Relaxed surfaces of AgBa2GaO4 (P4/mmm)

Miller indices refer to the conventional cell with roughly a = 4.0 Å, c = 8.5 Å. A slab's termination, or an adsorbate's site, needn't be the most stable one. Unless it was free, the lattice is the bulk crystal's, which may come from another functional.

A (110) slab (4 Ag, 8 Ba, 4 Ga and 16 O atoms), relaxed in r2SCAN:
32
Lattice="5.5908 0 0 0 8.4065 0 0 0 26.9816" pbc="T T F"
O 4.241 4.203 8.158
Ba 5.527 2.299 9.208
Ba 5.527 6.107 9.208
Ag 2.78 0 9.38
Ga 2.961 4.203 9.432
O 2.768 2.026 9.459
O 2.768 6.38 9.459
O 1.334 4.203 10.365
O 4.182 4.203 10.91
Ag 0.011 0 12.017
O 0.005 2.037 12.012
O 0.005 6.37 12.012
Ba 2.79 2.274 12.108
Ga 0.015 4.203 12.094
Ba 2.79 6.132 12.108
O 1.43 4.203 13.32
O 4.225 4.203 13.661
Ba 5.586 2.274 14.873
Ga 2.81 4.203 14.888
Ba 5.586 6.132 14.873
Ag 2.807 0 14.964
O 2.8 2.037 14.97
O 2.8 6.37 14.97
O 1.387 4.203 16.072
O 4.129 4.203 16.617
O 5.563 2.026 17.522
Ga 0.166 4.203 17.549
O 5.563 6.38 17.522
Ag 5.575 0 17.602
Ba 2.732 2.299 17.774
Ba 2.732 6.107 17.774
O 1.446 4.203 18.824

A (110) slab (4 Ag, 8 Ba, 4 Ga and 16 O atoms), relaxed in r2SCAN with the first 16 atoms held:
32
Lattice="5.5908 0 0 0 8.4065 0 0 0 25.5839" pbc="T T F"
O 1.398 4.203 10.695
O 4.193 4.203 10.695
Ag 0 0 12.093
O 0 2.033 12.093
Ba 2.795 2.327 12.093
Ga 0 4.203 12.093
Ba 2.795 6.079 12.093
O 0 6.373 12.093
O 1.398 4.203 13.491
O 4.193 4.203 13.491
Ag 2.795 0 14.889
O 2.795 2.033 14.889
Ba 0 2.327 14.889
Ga 2.795 4.203 14.889
Ba 0 6.079 14.889
O 2.795 6.373 14.889
O 1.411 4.203 8.027
O 4.18 4.203 8.027
Ba 0 2.368 9.05
Ba 0 6.038 9.05
Ga 2.795 4.203 9.263
Ag 2.795 0 9.402
O 2.795 1.978 9.481
O 2.795 6.428 9.481
O 1.472 4.203 16.396
O 4.118 4.203 16.396
Ba 2.795 2.232 17.546
Ba 2.795 6.175 17.546
Ag 0 0 17.704
O 0 2.072 17.7
Ga 0 4.203 17.654
O 0 6.334 17.7

A (210) slab (12 Ag, 24 Ba, 12 Ga and 48 O atoms), relaxed in r2SCAN with the first 38 atoms held:
96
Lattice="8.8398 0 0 0 16.8129 0 0 0 26.4078" pbc="T T F"
Ba 2.652 2.327 11.436
O 7.072 4.203 11.436
Ba 2.652 6.079 11.436
Ba 2.652 10.733 11.436
O 7.072 12.61 11.436
Ba 2.652 14.486 11.436
Ag 5.304 0 12.32
O 5.304 2.033 12.32
O 0.884 4.203 12.32
Ga 5.304 4.203 12.32
O 5.304 6.373 12.32
Ag 5.304 8.406 12.32
O 5.304 10.44 12.32
O 0.884 12.61 12.32
Ga 5.304 12.61 12.32
O 5.304 14.78 12.32
Ba 7.956 2.327 13.204
O 3.536 4.203 13.204
Ba 7.956 6.079 13.204
Ba 7.956 10.733 13.204
O 3.536 12.61 13.204
Ba 7.956 14.486 13.204
Ag 1.768 0 14.088
O 1.768 2.033 14.088
Ga 1.768 4.203 14.088
O 6.188 4.203 14.088
O 1.768 6.373 14.088
Ag 1.768 8.406 14.088
O 1.768 10.44 14.088
Ga 1.768 12.61 14.088
O 6.188 12.61 14.088
O 1.768 14.78 14.088
Ba 4.42 2.327 14.972
O 0 4.203 14.972
Ba 4.42 6.079 14.972
Ba 4.42 10.733 14.972
O 0 12.61 14.972
Ba 4.42 14.486 14.972
O 3.562 5.373 7.802
O 3.886 11.793 7.79
Ba 0.771 5.537 7.853
Ba 1.576 10.759 7.998
Ag 3.396 7.337 8.5
Ag 3.627 0.111 8.697
O 3.876 2.176 8.696
O 7.864 12.496 8.835
Ga 3.468 3.938 8.917
O 7.866 4.166 8.861
Ga 3.497 13.104 8.92
O 3.861 14.904 8.95
O 2.976 9.067 9.363
Ba 6.062 10.839 9.498
Ba 6.48 14.473 9.622
Ba 6.319 2.259 9.685
O 1.762 4.156 9.672
O 1.815 12.651 9.656
Ba 6.326 6.065 9.774
O 0.045 6.479 10.169
Ag 0.06 8.488 10.336
Ga 8.839 3.944 10.525
O 4.508 4.268 10.48
O 0.095 10.497 10.504
Ga 8.835 12.521 10.453
O 4.503 12.635 10.525
Ag 0.061 0.013 10.599
O 8.831 2.036 10.698
O 8.814 14.843 10.753
O 7.098 6.437 15.655
O 7.081 10.442 15.709
Ag 7.011 8.419 15.809
O 6.977 2.091 15.904
O 2.569 4.228 15.883
Ga 7.073 12.351 15.883
O 2.564 12.674 15.928
Ga 7.076 4.115 15.955
Ag 7.012 0.081 16.072
O 7.027 14.886 16.238
Ba 0.746 14.471 16.634
Ba 0.752 10.666 16.723
O 5.31 12.563 16.736
O 5.257 4.245 16.752
Ba 0.592 6.067 16.786
Ba 1.01 2.432 16.91
O 4.096 0.661 17.044
Ga 3.575 4.697 17.488
O 3.211 6.497 17.458
Ga 3.604 12.345 17.491
O 8.046 12.572 17.547
O 8.048 4.09 17.573
Ag 3.445 8.517 17.711
O 3.196 10.583 17.712
Ag 3.676 15.744 17.907
Ba 5.496 2.352 18.41
O 3.186 3.387 18.617
O 3.51 13.779 18.606
Ba 6.301 13.943 18.555

A (112) slab (5 Ag, 10 Ba, 5 Ga and 20 O atoms), relaxed in r2SCAN with the first 14 atoms held:
40
Lattice="5.5908 0 0 0 10.0958 0 0 0 27.6878" pbc="T T F"
Ba 0 0.418 12.555
O 0 5.597 12.642
O 2.795 0.663 12.718
O 1.398 8.178 12.68
O 4.193 8.178 12.68
Ba 2.795 5.841 12.805
Ag 2.795 2.356 13.844
Ga 0 7.404 13.844
Ba 2.795 8.966 14.883
O 2.795 4.049 14.97
O 1.398 6.63 15.008
O 4.193 6.63 15.008
O 0 9.21 15.046
Ba 0 4.293 15.133
O 5.576 0.984 7.764
Ba 5.568 3.322 7.776
O 2.876 3.681 8.317
Ag 2.825 5.409 9.309
Ga 5.589 0.409 9.421
Ba 2.796 1.868 10.162
O 0.006 2.234 10.302
O 1.391 9.7 10.32
O 4.198 9.702 10.324
O 2.788 7.104 10.45
Ba 0.003 7.334 10.496
Ga 2.795 8.81 11.394
Ag 0 3.908 11.497
Ag 0 0.804 16.191
Ga 2.795 5.998 16.294
Ba 0.003 7.474 17.192
O 2.788 7.704 17.238
O 0.006 2.478 17.386
O 1.391 5.107 17.368
O 4.198 5.106 17.364
Ba 2.796 2.843 17.526
Ga 5.589 4.303 18.267
Ag 2.825 9.398 18.379
O 2.876 1.031 19.371
Ba 5.568 1.39 19.912
O 5.576 3.728 19.924

A (102) slab (8 Ag, 16 Ba, 8 Ga and 32 O atoms), relaxed in r2SCAN with the first 26 atoms held:
64
Lattice="7.9066 0 0 0 11.5405 0 0 0 27.3188" pbc="T T F"
Ba 1.977 0.366 12.065
Ba 5.93 0.366 12.065
Ag 0 3.415 12.22
Ag 3.953 3.415 12.22
Ga 0 9.185 12.22
O 1.977 9.185 12.22
Ga 3.953 9.185 12.22
O 5.93 9.185 12.22
Ba 1.977 6.464 12.374
Ba 5.93 6.464 12.374
O 0 4.896 13.613
O 3.953 4.896 13.613
O 0 7.831 13.659
O 3.953 7.831 13.659
O 0 10.766 13.706
O 3.953 10.766 13.706
Ba 1.977 9.198 14.945
Ba 5.93 9.198 14.945
Ag 0 0.707 15.099
Ag 3.953 0.707 15.099
Ga 0 6.477 15.099
O 1.977 6.477 15.099
Ga 3.953 6.477 15.099
O 5.93 6.477 15.099
Ba 1.977 3.756 15.254
Ba 5.93 3.756 15.254
O 0 1.42 7.875
O 3.953 4.516 8.312
Ba 1.927 3.049 8.518
Ba 5.979 3.049 8.518
O 0 4.529 8.561
O 2.23 0.279 9.167
O 5.676 0.279 9.167
Ga 0 0.588 9.423
Ag 3.953 6.081 9.481
Ba 1.996 9.143 9.517
Ba 5.911 9.143 9.517
Ag 0 6.161 9.597
Ga 3.953 0.448 9.682
O 0 10.607 10.533
O 3.953 7.753 10.719
O 0 7.878 10.725
O 3.953 10.477 10.825
O 0 1.851 10.889
O 3.953 1.916 10.86
O 3.953 2.271 16.43
O 0 2.206 16.459
O 0 5.185 16.493
O 3.953 7.784 16.594
O 0 7.909 16.6
O 3.953 5.056 16.786
Ga 0 3.673 17.637
Ag 3.953 9.501 17.722
Ba 1.958 6.519 17.802
Ba 5.949 6.519 17.802
Ag 0 9.581 17.838
Ga 3.953 3.534 17.896
O 1.723 3.843 18.152
O 6.184 3.843 18.152
Ba 2.026 1.073 18.801
Ba 5.88 1.073 18.801
O 3.953 11.133 18.758
O 0 11.146 19.007
O 3.953 2.701 19.444
